Relaxed structures: amorphous SiO2/HfO2 with an oxide layer of 75% Dy and 25% Mg

Each slab has the added oxide between SiO2 below and HfO2 above. Learned potentials melted, quenched and relaxed it. DFT then relaxed only its middle, for up to 12 steps.

A slab (Dy6Hf24Mg2O107Si24), relaxed in r2SCAN:
163
Lattice="10.5 0 0 0 10.5 0 0 0 29" pbc="T T F"
O 4.412 6.795 5.317
O 7.144 5.593 5.418
O 6.762 8.245 5.456
O 9.366 8.758 5.465
O 1.712 7.989 5.647
O 7.743 0.365 5.651
Si 6.051 6.814 5.832
O 9.973 4.476 5.899
O 1.966 5.513 5.853
Si 2.872 6.86 6.037
Si 7.913 9.271 6.045
O 7.751 3.126 6.196
Si 8.308 4.665 6.222
O 5.55 1.588 6.326
Si 0.274 8.526 6.285
Si 7.18 1.645 6.526
Si 0.908 4.649 6.758
O 0.64 10.018 6.776
O 3.124 0.401 6.877
O 1.903 3.441 7.281
Si 4.538 0.977 7.444
O 5.881 6.712 7.444
O 10.245 7.582 7.484
O 8.402 5.485 7.619
O 3.268 7.054 7.615
Si 1.796 0.036 7.747
O 7.734 9.245 7.694
O 4.245 4.676 7.819
O 7.498 1.3 8.104
O 0.429 5.288 8.191
Si 4.544 6.226 8.202
Si 3.195 3.532 8.293
Si 9.655 6.299 8.269
O 5.365 10.351 8.295
O 4.045 2.17 8.402
O 1.057 1.199 8.641
Si 6.973 10.341 8.653
O 2.264 9.379 8.792
O 2.45 3.436 9.731
O 9.248 6.842 9.73
O 4.748 6.349 9.829
Si 1.421 2.121 9.99
O 1.347 7.088 10.094
Si 1.846 8.663 10.139
O 7.289 9.949 10.149
O 0.081 2.86 10.6
Si 10.366 7.452 10.718
O 0.314 9.089 10.767
O 2.192 1.216 11.061
O 3.064 8.741 11.163
O 6.394 4.75 11.261
Si 5.06 5.637 11.266
O 3.719 4.793 11.723
Si 7.043 10.316 11.74
O 5.623 0.576 11.82
Dy 4.109 1.985 11.972
Si 0 3.459 12.135
O 9.989 6.997 12.173
O 8.362 0.507 12.296
O 1.121 4.67 12.334
O 6.889 8.815 12.485
O 8.996 3.928 12.573
O 5.345 6.535 12.655
Dy 10.426 0.083 12.832
Si 2.553 5.242 12.832
Si 2.916 8.454 12.755
O 2.558 6.875 12.963
O 0.526 2.267 13.058
Hf 7.164 4.474 13.112
O 5.644 3.094 13.239
O 4.454 8.743 13.3
Si 5.916 7.921 13.366
O 7.793 6.421 13.536
O 2.005 9.547 13.458
Si 9.214 7.216 13.576
O 9.269 8.764 13.967
O 3.498 1.688 14.055
O 3.087 4.686 14.272
O 10.18 6.478 14.663
O 10.352 0.661 14.916
O 6.002 7.759 15.024
Dy 1.337 2.171 15.082
Hf 4.927 2.721 15.137
Dy 3.936 10.042 15.093
O 6.343 4.36 15.265
Dy 4.163 6.255 15.442
O 5.79 0.954 15.474
Mg 9.45 9.702 15.629
O 0.334 4.148 15.692
O 3.158 8.065 15.705
Si 10.055 5.515 15.915
O 2.389 0.498 16.149
O 8.591 5.506 16.637
O 3.369 3.105 16.703
O 7.881 9.566 16.863
O 8.153 2.47 17.105
Mg 1.775 7.735 17.093
O 5.749 6.082 17.236
O 0.374 6.231 17.191
Hf 6.554 7.996 17.174
O 0.069 9.356 17.248
O 5.299 9.572 17.207
O 5.687 2.661 17.278
Hf 7.018 4.248 17.298
Hf 6.794 0.875 17.366
O 3.061 6.117 17.417
O 0.599 2.22 17.496
Dy 1.701 4.305 17.574
Hf 1.47 0.313 17.825
O 2.501 9.024 18.364
O 8.078 7.601 18.529
Hf 9.465 2.437 18.726
Hf 4.228 2.636 18.717
Hf 9.484 6.01 18.819
Hf 9.276 9.354 18.806
O 8.256 0.673 18.851
O 3.082 0.975 18.887
O 8.292 4.3 18.909
Hf 4.396 5.867 18.862
Hf 4.22 9.692 18.921
O 5.595 0.844 19.173
O 3.139 4.231 19.224
O 5.658 4.302 19.192
O 5.293 7.819 19.169
O 0.247 4.32 19.253
O 0.151 0.614 19.375
O 0.051 7.729 19.37
O 9.577 2.516 20.931
O 9.576 6.015 20.931
O 9.575 9.515 20.931
O 4.323 2.517 20.955
O 4.322 6.017 20.954
O 4.322 9.516 20.955
O 1.605 2.509 21.14
O 6.85 2.519 21.139
O 1.604 6.011 21.138
O 6.849 6.016 21.14
O 1.605 9.512 21.141
O 6.847 9.517 21.141
Hf 0.49 0.761 21.419
Hf 5.735 0.767 21.436
Hf 0.49 4.261 21.416
Hf 5.735 4.266 21.437
Hf 0.49 7.762 21.416
Hf 5.735 7.765 21.437
Hf 3.07 2.51 22.538
Hf 8.327 2.516 22.519
Hf 3.069 6.011 22.536
Hf 8.327 6.014 22.519
Hf 3.07 9.51 22.538
Hf 8.326 9.515 22.519
O 4.365 0.764 22.911
O 9.618 0.765 22.887
O 4.366 4.264 22.913
O 9.621 4.262 22.887
O 4.366 7.762 22.912
O 9.619 7.766 22.886
O 1.922 0.76 22.959
O 7.179 0.768 22.954
O 1.922 4.261 22.954
O 7.181 4.267 22.955
O 1.922 7.76 22.955
O 7.18 7.765 22.953

A slab (Dy6Hf24Mg2O107Si24), relaxed in r2SCAN:
163
Lattice="10.5 0 0 0 10.5 0 0 0 29" pbc="T T F"
O 4.008 6.889 5.294
O 0.987 2.714 5.432
O 1.86 5.415 5.42
O 1.375 8.033 5.478
O 0.278 0.039 5.625
O 5.607 4.732 5.665
O 6.736 7.254 5.679
O 9.162 8.438 5.832
Si 2.464 6.873 5.891
O 5.872 1.86 6.015
Si 5.41 6.345 5.988
Si 0.933 4.253 6.054
Si 0.179 8.973 6.131
O 9.908 4.815 6.159
Si 1.073 1.298 6.284
O 6.916 9.828 6.278
O 2.594 0.757 6.505
Si 6.163 3.413 6.482
O 7.766 3.491 6.5
Si 7.649 8.38 6.47
Si 6.219 0.589 7.012
Si 8.824 4.387 7.3
O 2.664 7.051 7.511
O 1.383 4.031 7.583
O 5.21 6.527 7.587
O 4.829 0.07 7.708
O 0.377 8.959 7.73
O 0.527 1.597 7.814
Si 3.307 0.58 7.96
O 5.564 3.476 7.982
O 8.032 5.595 7.98
O 7.292 1.156 8.124
O 7.77 8.082 8.08
Si 3.836 6.4 8.438
O 9.531 3.603 8.54
O 3.392 2.081 8.582
Si 0.557 3.048 8.562
O 3.46 4.846 8.561
Si 4.21 3.451 8.846
O 2.446 10.055 8.922
Si 7.931 6.808 9.076
Si 1.238 8.977 9.091
O 1.292 7.39 9.597
Si 7.361 0.7 9.736
O 4.03 7.295 9.725
Mg 5.468 8.522 9.791
O 6.864 9.728 9.92
O 1.248 3.158 9.979
O 6.565 6.699 9.994
O 9.196 7.018 10.089
O 4.528 3.438 10.399
O 8.808 0.995 10.521
O 0.297 9.3 10.469
O 6.32 1.623 10.635
Si 0.084 7.635 10.673
Si 1.639 2.444 11.35
O 2.296 1.033 11.359
Si 5.93 6.508 11.561
Si 4.235 3.896 11.885
O 5.557 8.105 11.89
O 4.665 5.476 11.962
Si 9.223 1.299 12.074
O 0.099 2.272 12.071
Si 6.288 1.701 12.236
O 2.623 3.543 12.184
O 0.467 7.27 12.209
O 7.172 5.984 12.338
O 9.998 4.799 12.566
O 7.855 2.103 12.697
O 5.312 2.937 12.744
O 3.521 9.471 12.803
Dy 1.565 10.253 12.931
O 5.904 0.263 12.977
Si 5.059 9.249 13.004
O 9.655 0.108 13.082
Si 0.118 6.075 13.302
Mg 0.554 3.418 13.696
Dy 8.024 4.715 13.727
O 1.358 5.401 14.187
O 1.471 1.602 14.336
O 9.506 6.606 14.333
O 5.466 8.749 14.479
O 9.509 3.522 14.893
O 1.215 9.19 14.98
O 7.034 5.807 15.309
Dy 9.688 10.141 15.4
O 3.24 3.556 15.63
Dy 6.383 0.009 15.696
O 8.233 1.244 15.803
O 7.954 8.906 15.759
Hf 2.164 5.121 16.037
O 3.216 6.834 16.016
Dy 5.462 7.153 15.955
O 3.969 0.718 16.097
Hf 2.318 1.893 16.087
Dy 8.742 6.921 16.312
Hf 9.378 2.7 16.615
Hf 1.706 8.208 16.575
O 0.333 1.156 16.863
O 0.627 6.308 16.907
O 0.841 3.617 16.972
O 10.298 8.687 17.315
O 5.474 9.105 17.253
O 6.049 1.267 17.647
O 6.921 6.718 17.723
O 8.903 4.414 17.784
O 2.698 9.338 17.77
Hf 4.119 0.202 18.001
O 2.58 1.516 18.28
O 2.575 5.002 18.259
O 8.996 1.713 18.6
Hf 0.354 5.066 18.576
O 4.231 7.309 18.846
Hf 0.613 1.476 18.919
Hf 6.126 8.347 18.998
O 8.027 9.235 19.035
Hf 7.563 5.298 19.134
O 9.247 6.505 19.129
Hf 7.138 1.438 19.218
Hf 9.798 8.545 19.255
O 6.721 3.377 19.641
O 0.652 3.345 19.737
Hf 3.191 6.029 19.73
O 5.718 10.303 19.741
O 1.233 6.682 19.768
O 0.489 10.183 19.765
O 6.318 6.593 19.988
O 4.57 1.504 21.447
O 9.82 1.507 21.435
O 4.57 5.003 21.447
O 9.824 5.009 21.432
O 4.566 8.511 21.447
O 9.82 8.518 21.433
O 1.852 1.508 21.638
O 7.098 1.505 21.641
O 1.852 5.005 21.634
O 7.098 5.008 21.633
O 1.849 8.509 21.64
O 7.096 8.508 21.634
Hf 0.737 3.256 21.918
Hf 5.985 3.256 21.927
Hf 0.739 6.757 21.916
Hf 5.984 6.757 21.927
Hf 0.736 10.26 21.92
Hf 5.981 10.257 21.93
Hf 3.322 1.504 23.033
Hf 8.575 1.506 23.023
Hf 3.321 5.002 23.031
Hf 8.574 5.008 23.017
Hf 3.32 8.506 23.033
Hf 8.573 8.508 23.019
O 4.618 3.252 23.403
O 7.429 3.26 23.448
O 9.869 3.258 23.389
O 2.176 6.754 23.449
O 4.619 6.755 23.403
O 7.43 6.759 23.447
O 9.871 6.76 23.386
O 4.617 10.256 23.408
O 9.869 10.26 23.396
O 2.174 3.257 23.454
O 2.174 10.258 23.454
O 7.428 10.255 23.452

A slab (Dy6Hf24Mg2O107Si24), relaxed in r2SCAN:
163
Lattice="10.5 0 0 0 10.5 0 0 0 29" pbc="T T F"
O 7.545 0.778 5.217
O 10.329 0.141 5.333
O 1.851 8.677 5.445
O 4.796 1.503 5.561
O 2.276 0.732 5.711
O 6.737 3.185 5.729
O 2.401 5.958 5.663
Si 8.825 0.057 5.946
O 4.416 7.71 5.946
O 8.548 8.969 5.941
Si 6.364 1.635 5.974
Si 1.202 10.078 6.038
O 6.147 5.694 6.141
Si 2.773 7.508 6.098
O 2.776 3.269 6.221
Si 3.366 1.736 6.328
Si 2.027 4.667 6.631
O 0.393 4.509 6.677
Si 6.69 4.343 6.841
O 9.346 6.672 6.882
Si 5.548 6.995 6.902
Si 8.456 7.984 7.206
O 8.212 4.478 7.384
O 6.854 7.806 7.414
O 8.913 0.657 7.478
Si 9.656 5.201 7.493
O 6.475 1.238 7.556
O 0.888 9.844 7.629
O 2.497 7.604 7.698
O 3.584 1.217 7.843
O 5.593 3.934 7.984
O 2.55 5.073 8.119
O 4.798 6.534 8.263
Si 7.773 1.135 8.54
O 9.142 8.653 8.511
Si 3.217 6.475 8.609
Si 0.05 9.358 8.931
O 10.115 5.268 9.04
Si 3.941 1.19 9.424
O 7.527 2.564 9.352
Si 6.067 3.431 9.509
O 7.413 10.431 9.571
O 0.175 2.713 9.665
O 10.399 0.187 9.834
O 4.827 2.45 9.928
O 0.869 8.325 9.903
O 4.768 10.372 9.885
O 2.438 1.241 10.09
Si 10.301 4.188 10.192
O 2.983 6.777 10.18
Si 0.861 1.387 10.327
O 6.155 4.663 10.543
Si 6.196 9.831 10.508
O 6.175 8.238 10.715
Si 2.005 7.85 10.951
O 8.95 4.398 11.055
O 1.068 4.627 11.101
Dy 5.962 6.41 11.804
O 2.812 8.934 11.771
O 0.643 1.451 11.933
O 6.496 0.001 11.991
O 1.282 6.992 12.229
Si 0.977 5.419 12.482
Si 8.667 4.418 12.634
O 9.002 0.055 12.91
O 8.293 2.981 13.147
Si 10.442 0.725 13.162
Si 7.448 10.068 13.222
O 10.089 5.07 13.25
O 7.619 5.535 13.264
O 4.35 6.122 13.324
O 2.024 4.773 13.533
O 7.263 8.509 13.652
Dy 2.675 8.62 13.896
O 0.87 10.073 13.914
O 10.475 1.823 14.396
Si 3.289 5.522 14.36
O 7.049 0.342 14.63
O 4.433 8.747 14.999
Dy 8.158 2.247 15.1
O 2.491 6.718 15.16
Dy 1.029 3.711 15.447
O 3.496 4.289 15.374
Hf 7.966 5.473 15.368
Dy 6.319 8.872 15.591
O 6.765 3.898 15.654
O 9.389 4.099 15.713
Hf 0.73 0.317 15.85
Mg 4.973 3.364 16.139
O 1.844 1.843 16.314
O 9.33 6.795 16.252
O 2.217 9.549 16.266
O 6.524 6.69 16.353
O 9.408 0.946 16.527
O 5.023 1.526 16.826
Mg 2.859 7.698 16.829
O 0.81 4.601 17.678
Dy 3.081 0.679 17.77
O 4.832 4.315 17.879
Hf 10.052 6.207 17.909
O 4.849 9.675 17.923
O 8.031 5.242 18.135
Hf 5.957 5.947 18.1
O 1.26 7.472 18.135
O 7.789 9.94 18.072
O 0.688 10.436 18.134
Hf 6.104 0.803 18.304
O 4.213 7.096 18.262
Hf 9.347 0.863 18.469
O 7.626 2.152 18.511
O 2.514 2.466 19.038
O 9.549 7.638 19.311
O 9.931 2.5 19.44
Hf 0.833 8.886 19.434
O 4.905 1.686 19.52
Hf 1.071 3.747 19.486
O 6.419 7.399 19.509
Hf 4.619 8.584 19.543
Hf 4.259 3.528 19.605
Hf 8.148 3.829 19.551
Hf 7.913 8.7 19.671
O 2.763 9.565 19.818
O 6.224 4.591 20.035
O 9.822 4.955 20.05
O 2.712 4.815 20.138
O 6.217 9.953 20.123
O 9.6 10.065 20.101
O 0.973 3.579 21.729
O 4.474 3.579 21.726
O 7.976 3.581 21.724
O 0.966 8.83 21.721
O 4.475 8.829 21.721
O 7.985 8.831 21.721
O 0.973 0.858 21.916
O 4.474 0.854 21.917
O 7.976 0.857 21.913
O 0.971 6.105 21.918
O 4.472 6.104 21.918
O 7.973 6.107 21.913
Hf 2.72 4.99 22.211
Hf 6.224 4.991 22.208
Hf 9.721 4.988 22.209
Hf 2.721 10.243 22.205
Hf 6.227 10.242 22.203
Hf 9.724 10.238 22.207
Hf 0.973 2.324 23.311
Hf 4.474 2.326 23.308
Hf 7.976 2.324 23.307
Hf 0.97 7.577 23.306
Hf 4.473 7.576 23.305
Hf 7.975 7.576 23.304
O 2.723 1.178 23.732
O 6.225 1.177 23.731
O 9.724 1.173 23.734
O 2.724 3.619 23.684
O 6.225 3.619 23.679
O 9.72 3.616 23.683
O 2.722 6.43 23.733
O 6.224 6.429 23.732
O 9.721 6.425 23.734
O 2.72 8.87 23.673
O 6.226 8.869 23.673
O 9.724 8.868 23.684

A slab (Dy6Hf24Mg2O107Si24), relaxed in r2SCAN:
163
Lattice="10.5 0 0 0 10.5 0 0 0 29" pbc="T T F"
O 3.939 5.173 5.315
O 6.318 6.711 5.292
O 1.421 1.264 5.546
O 8.316 8.392 5.471
O 9.181 1.003 5.612
O 1.202 4.577 5.611
O 3.978 0.631 5.747
O 0.269 9.429 5.747
O 8.992 4.563 5.809
O 10.44 6.802 5.818
O 5.67 9.144 5.779
O 6.534 1.057 5.971
Si 5.37 5.598 5.984
Si 0.126 0.5 6.13
O 6.305 4.277 6.14
Si 6.825 8.054 6.053
Si 2.709 4.539 6.203
Si 9.786 8.22 6.177
Si 10.389 5.257 6.291
Si 5.329 0.082 6.421
Si 2.78 1.459 6.415
O 3.137 3.019 6.5
Si 7.97 1.132 6.694
Si 7.769 4.099 6.799
O 8.038 2.604 7.329
O 4.993 6.322 7.384
O 2.613 5.385 7.587
O 0.086 0.824 7.742
O 7.034 8.044 7.682
O 9.595 8.329 7.793
O 8.042 10.459 7.806
O 2.591 0.856 7.916
O 10.423 5.112 7.926
O 5.168 0.045 8.044
O 7.86 4.992 8.148
Si 3.793 6.082 8.428
Si 8.206 8.943 8.371
Si 1.27 0.757 8.843
Si 9.235 4.966 9.018
O 3.134 7.528 8.971
O 1.635 9.787 9.53
Si 5.011 0.451 9.614
O 4.216 5.276 9.725
O 9.324 3.511 9.808
O 0.792 1.801 9.917
Si 2.915 8.837 9.9
O 8.128 8.984 9.958
O 4.298 9.615 10.108
O 4.146 1.71 10.177
O 9.286 6.087 10.183
O 6.451 0.548 10.315
Si 9.876 2.209 10.606
O 8.905 0.931 10.698
Si 7.765 10.295 10.873
Si 4.528 5.373 11.335
O 2.331 3.094 11.547
O 2.812 8.516 11.515
Si 3.851 2.493 11.612
O 0.693 7.298 11.62
O 4.809 3.802 11.668
Si 9.945 6.259 11.674
O 5.639 6.432 11.677
O 0.274 4.914 12.016
O 10.311 2.48 12.143
O 3.038 5.838 12.054
Si 2.172 7.23 12.256
O 7.568 9.62 12.313
Si 1.024 3.533 12.406
Mg 7.016 7.5 12.421
O 8.855 6.79 12.737
O 4.088 1.515 12.9
Dy 3.096 9.91 13.623
O 2.363 7.561 13.813
O 1.522 3.659 13.921
O 1.494 0.51 14.098
O 4.739 4.676 14.144
Mg 7.672 10.479 14.064
O 6.673 7.249 14.387
O 5.737 10.167 14.358
Dy 2.768 5.363 14.592
Dy 5.055 1.873 15.007
O 9.607 3.299 15.042
Dy 9.041 7.516 15.02
O 9.145 9.653 14.964
O 0.261 5.946 15.081
Hf 6.06 5.349 15.316
Dy 1.117 2.012 15.399
O 6.611 3.355 15.436
Hf 5.566 8.603 15.59
Si 9.794 4.816 15.657
O 8.254 5.419 15.726
O 4.411 6.768 15.737
O 3.682 9.786 15.737
O 3.199 3.137 15.774
O 7.55 1.025 15.853
Hf 8.227 2.725 16.492
O 7.322 8.578 16.598
Hf 8.818 10.072 16.949
O 9.927 1.361 17.116
O 10.142 4.345 17.183
O 5.18 4.871 17.242
O 10.012 8.45 17.168
O 2.184 1.334 17.329
O 4.802 1.421 17.297
O 4.921 8.473 17.575
Hf 3.44 3.108 17.745
O 2.446 5.114 17.712
Hf 3.807 6.644 17.694
Hf 3.421 10.055 17.759
O 2.386 8.039 17.864
O 7.253 3.033 18.288
O 7.39 10.444 18.482
O 7.461 6.31 18.709
Hf 0.627 8.432 18.832
Hf 0.696 1.333 18.872
Hf 6.065 1.339 18.916
Hf 0.664 4.655 18.89
Dy 6.651 8.303 18.878
Hf 6.319 4.819 18.951
O 1.971 3.039 19.101
O 1.898 10.13 19.09
O 10.488 6.547 19.347
O 9.93 10.101 19.31
O 10.01 3.045 19.443
O 4.818 3.108 19.368
O 4.827 6.44 19.385
O 4.743 10.285 19.371
O 0.733 1.321 21.027
O 5.983 1.322 21.029
O 0.733 4.83 21.025
O 5.983 4.827 21.029
O 0.735 8.328 21.026
O 5.984 8.328 21.029
O 3.456 1.331 21.223
O 8.705 1.332 21.223
O 3.456 4.83 21.224
O 8.704 4.831 21.221
O 3.456 8.33 21.222
O 8.707 8.329 21.222
Hf 4.57 3.081 21.515
Hf 9.819 3.082 21.512
Hf 4.571 6.582 21.512
Hf 9.821 6.58 21.51
Hf 4.571 10.08 21.512
Hf 9.821 10.081 21.51
Hf 1.985 1.328 22.611
Hf 7.236 1.328 22.613
Hf 1.984 4.83 22.611
Hf 7.236 4.83 22.613
Hf 1.985 8.329 22.611
Hf 7.237 8.329 22.613
O 0.693 3.082 22.981
O 3.133 3.079 23.039
O 5.943 3.079 22.987
O 8.384 3.081 23.039
O 0.692 6.582 22.983
O 3.133 6.579 23.037
O 5.943 6.583 22.985
O 8.384 6.578 23.037
O 0.692 10.08 22.983
O 3.133 10.08 23.036
O 5.943 10.081 22.985
O 8.384 10.079 23.035

A slab (Dy6Hf24Mg2O107Si24), relaxed in r2SCAN:
163
Lattice="10.5 0 0 0 10.5 0 0 0 29" pbc="T T F"
O 1.486 5.811 5.262
O 2.027 2.975 5.518
O 1.448 0.438 5.556
O 0.643 8.482 5.619
O 9.312 0.175 5.937
O 3.98 1.221 5.934
O 10.128 4.132 6.015
Si 1.259 4.335 5.976
O 6.756 0.891 6.099
Si 1.515 7.2 6.171
O 5.111 9.277 6.18
Si 0.287 9.986 6.178
Si 2.407 1.551 6.252
O 3.102 7.544 6.385
Si 5.26 0.381 6.504
Si 8.188 0.898 6.911
Si 4.492 8.036 7.063
O 8.543 2.497 7.238
O 7.865 5.227 7.192
Si 9.067 4.085 7.271
O 5.612 6.841 7.259
O 1.867 4.511 7.479
O 0.76 6.857 7.578
O 0.387 9.993 7.801
O 2.063 1.444 7.882
O 5.217 0.581 8.105
Si 6.961 6.324 8.057
O 8.077 10.421 8.256
Si 0.943 5.465 8.399
O 10.018 4.666 8.522
O 7.754 7.709 8.49
O 4.125 8.691 8.52
Si 0.948 0.635 8.803
Si 4.861 9.972 9.213
Si 7.77 9.156 9.264
O 10.378 1.78 9.351
O 6.614 5.479 9.403
O 1.493 5.854 9.857
O 6.234 9.421 9.853
O 3.983 0.317 10.23
O 1.358 10.277 10.16
O 8.289 3.537 10.275
Si 9.467 2.457 10.543
O 8.735 8.982 10.489
Si 7.306 4.827 10.745
O 2.692 8.019 11.004
Si 2.372 6.393 11.083
O 3.632 5.38 11.175
O 8.736 1.223 11.319
Si 1.921 9.439 11.43
O 5.991 4.174 11.538
O 3.862 2.63 11.585
O 0.044 3.08 11.639
O 8.098 5.904 11.593
Si 3.984 1.014 11.664
Si 4.435 4.157 11.947
Mg 8.325 7.805 11.882
O 2.786 0.058 12.325
O 5.306 0.597 12.469
O 1.483 6.229 12.486
O 0.904 8.837 12.586
Si 8.733 0.639 12.794
O 8.746 9.579 13.065
Si 0.427 2.707 13.155
O 6.655 7.719 13.429
O 4.103 4.479 13.518
Si 0.933 7.482 13.504
O 10.073 1.325 13.567
O 1.958 2.632 13.588
O 7.5 1.277 13.676
Si 5.942 0.84 13.942
O 9.994 7.06 14.103
O 6.864 5.089 14.229
O 10.4 3.809 14.304
Dy 2.131 4.893 14.543
Si 6.347 6.591 14.509
O 2.129 7.393 14.629
O 5.085 1.984 14.679
O 5.845 9.957 14.801
Mg 3.099 1.741 14.946
Dy 7.966 8.942 14.931
Dy 8.905 5.257 15.118
O 4.881 6.562 15.185
Dy 3.962 8.714 15.172
Dy 5.341 4.032 15.394
O 7.489 6.965 15.744
O 2.77 10.459 15.683
Dy 9.6 1.882 15.803
O 3.131 3.529 15.848
O 8.034 3.375 15.95
O 8.43 0.156 16.052
O 1.223 5.356 16.973
O 1 1.771 17.228
O 3.721 8.527 17.358
O 6.329 5.079 17.48
O 8.937 5.356 17.477
O 6.425 8.797 17.509
O 6.399 1.748 17.611
O 8.906 8.58 17.581
O 1.201 8.695 17.565
O 3.566 1.721 17.698
O 3.643 5.285 17.665
Hf 2.332 10.478 17.668
Hf 2.447 3.516 17.765
Hf 2.307 6.947 17.85
O 8.909 1.806 17.893
Hf 7.545 7.003 17.884
Hf 7.59 0.003 17.951
Hf 7.558 3.454 17.976
Hf 4.976 1.697 19.127
O 0.872 3.567 19.142
Hf 4.984 5.208 19.139
Hf 10.173 5.248 19.08
Hf 4.96 8.732 19.057
Hf 10.254 8.718 19.056
O 0.866 0.036 19.205
Hf 10.384 1.761 19.166
O 0.867 6.879 19.267
O 6.085 6.966 19.282
O 6.075 3.465 19.427
O 3.549 10.332 19.431
O 6.076 10.459 19.395
O 3.561 3.505 19.543
O 3.538 7.039 19.542
O 8.83 3.648 19.587
O 8.82 6.936 19.557
O 8.859 10.387 19.557
O 4.716 1.725 21.224
O 9.963 1.734 21.212
O 4.72 5.227 21.222
O 9.964 5.232 21.216
O 4.72 8.72 21.227
O 9.967 8.729 21.217
O 2.189 1.72 21.408
O 7.435 1.735 21.416
O 2.189 5.22 21.41
O 7.437 5.237 21.421
O 2.193 8.719 21.415
O 7.438 8.732 21.419
Hf 3.305 3.472 21.701
Hf 8.551 3.484 21.701
Hf 3.308 6.968 21.705
Hf 8.553 6.983 21.705
Hf 3.306 10.471 21.706
Hf 8.55 10.484 21.699
Hf 0.716 1.722 22.796
Hf 5.967 1.73 22.81
Hf 0.717 5.22 22.799
Hf 5.966 5.23 22.812
Hf 0.718 8.72 22.8
Hf 5.969 8.727 22.814
O 1.865 3.469 23.223
O 4.673 3.479 23.179
O 7.116 3.481 23.232
O 9.923 3.48 23.172
O 1.862 6.967 23.224
O 4.67 6.971 23.187
O 7.115 6.983 23.238
O 9.921 6.978 23.178
O 1.861 10.47 23.224
O 4.67 10.477 23.185
O 7.112 10.481 23.229
O 9.92 10.484 23.17

A slab (Dy6Hf24Mg2O107Si24), relaxed in r2SCAN:
163
Lattice="10.5 0 0 0 10.5 0 0 0 29" pbc="T T F"
O 3.78 10.468 5.212
O 1.109 0.936 5.291
O 9.047 0.356 5.502
O 6.567 9.819 5.471
O 8.426 7.992 5.629
Si 2.573 0.771 5.972
Si 8.095 9.594 6.003
Si 10.237 1.318 6.126
O 10.096 2.97 6.136
O 6.473 6.124 6.128
Si 5.128 10.182 6.136
O 3.135 2.263 6.31
O 8.878 5.301 6.375
Si 7.968 6.648 6.485
O 5.051 3.951 6.656
O 5.435 1.147 6.818
O 4.681 8.892 7.021
Si 4.541 2.48 7.106
Si 9.962 4.317 7.098
Si 5.628 5.337 7.279
O 0.673 5.413 7.378
O 2.347 10.496 7.407
O 8.275 9.634 7.616
O 10.433 0.871 7.681
O 2.32 7.533 7.796
O 4.578 6.407 7.886
Si 3.906 7.888 8.035
O 7.896 7.128 8.054
Si 0.96 6.769 8.272
O 10.276 7.886 8.259
Si 1.273 0.52 8.512
O 9.624 3.639 8.545
O 6.603 4.826 8.477
Si 8.754 8.41 8.568
O 4.354 2.448 8.713
O 1.829 1.936 9.097
O 4.222 8.368 9.55
Si 3.146 2.601 9.777
O 1.177 6.331 9.828
O 1.039 10.121 9.871
O 2.769 4.181 9.985
Si 6.879 5.375 9.976
O 8.246 8.697 9.996
Si 9.393 4.001 10.08
O 8.552 5.451 10.181
O 6.26 6.807 10.346
Si 1.678 5.093 10.725
Si 4.862 7.536 10.785
O 8.566 2.894 10.924
O 0.312 4.147 10.858
O 9.346 0.204 11.148
O 3.578 1.976 11.177
O 6.465 4.358 11.187
O 3.846 6.373 11.252
Si 8.171 9.603 11.324
Si 0.406 10.397 11.401
O 6.846 10.376 11.611
O 1.005 1.244 12.094
Si 7.593 3.59 12.097
O 5.103 8.45 12.072
Mg 8.83 6.446 12.204
O 1.893 5.407 12.319
O 8.577 8.345 12.336
O 0.421 9.148 12.455
O 8.691 4.597 12.767
Si 3.386 6.023 12.797
Hf 2.969 1.356 12.941
O 3.129 9.924 13.029
Dy 0.149 3.167 13.097
O 7.129 2.667 13.297
Si 4.196 8.788 13.416
O 4.294 4.964 13.511
Dy 6.583 0.508 13.618
Si 9.759 8.788 13.648
O 3.352 7.402 13.656
O 4.611 1.636 13.985
O 9.657 7.024 13.971
O 2.067 2.869 14.092
O 8.691 9.991 14.065
O 5.291 9.329 14.483
O 9.774 2.096 14.661
Dy 4.146 3.485 15.005
O 10.282 4.614 15.019
O 0.194 9.001 15.048
O 7.801 5.513 15.233
Si 9.349 5.959 15.209
Dy 7.97 3.198 15.475
O 7.199 1.192 15.718
Dy 9.451 0.228 16.004
O 1.427 1.323 16.323
Hf 0.873 3.222 16.286
O 5.88 3.82 16.326
O 2.245 6.576 16.506
Mg 6.417 5.696 16.609
O 9.724 6.575 16.654
Hf 0.822 7.905 16.677
Hf 5.904 0.019 16.801
O 2.843 3.837 16.785
O 7.526 9.297 16.84
O 9.488 2.444 17.18
O 4.46 1.627 17.316
O 4.261 9.515 17.257
O 1.886 9.295 17.527
Hf 2.684 0.575 17.696
O 9.871 9.214 17.854
O 0.646 4.464 17.981
O 4.827 5.649 17.972
O 7.669 5.662 18.143
Hf 4.69 3.463 18.175
Hf 2.465 5.661 18.243
O 0.863 6.978 18.721
Hf 9.602 5.716 18.816
Hf 7.975 9.127 18.768
O 6.233 10.357 18.779
O 1.021 1.055 18.911
Hf 9.847 2.067 19.169
O 6.288 7.802 19.212
Hf 4.636 9.005 19.168
O 6.126 3.786 19.402
O 3.252 4.094 19.472
Hf 6.161 5.755 19.518
Dy 0.947 9.146 19.497
O 3.309 0.053 19.614
O 8.764 0.448 19.593
O 3.348 7.464 19.6
O 9.074 3.922 19.666
O 8.851 7.461 19.683
O 4.797 2.176 21.281
O 10.044 2.175 21.276
O 4.796 5.677 21.282
O 10.047 5.672 21.274
O 4.8 9.173 21.28
O 10.046 9.173 21.276
O 2.272 2.178 21.478
O 7.517 2.177 21.469
O 2.27 5.679 21.476
O 7.519 5.679 21.469
O 2.269 9.18 21.477
O 7.521 9.177 21.47
Hf 3.385 0.428 21.769
Hf 8.634 0.428 21.757
Hf 3.386 3.93 21.766
Hf 8.634 3.928 21.755
Hf 3.383 7.43 21.768
Hf 8.636 7.428 21.756
Hf 0.798 2.177 22.862
Hf 6.051 2.175 22.863
Hf 0.797 5.675 22.862
Hf 6.053 5.678 22.863
Hf 0.796 9.176 22.863
Hf 6.053 9.174 22.863
O 4.759 0.426 23.238
O 10.005 0.427 23.231
O 4.758 3.93 23.238
O 10.004 3.928 23.23
O 4.758 7.432 23.238
O 10.004 7.427 23.231
O 1.945 0.428 23.293
O 7.2 0.426 23.285
O 1.946 3.928 23.29
O 7.199 3.928 23.282
O 1.944 7.428 23.291
O 7.201 7.426 23.286
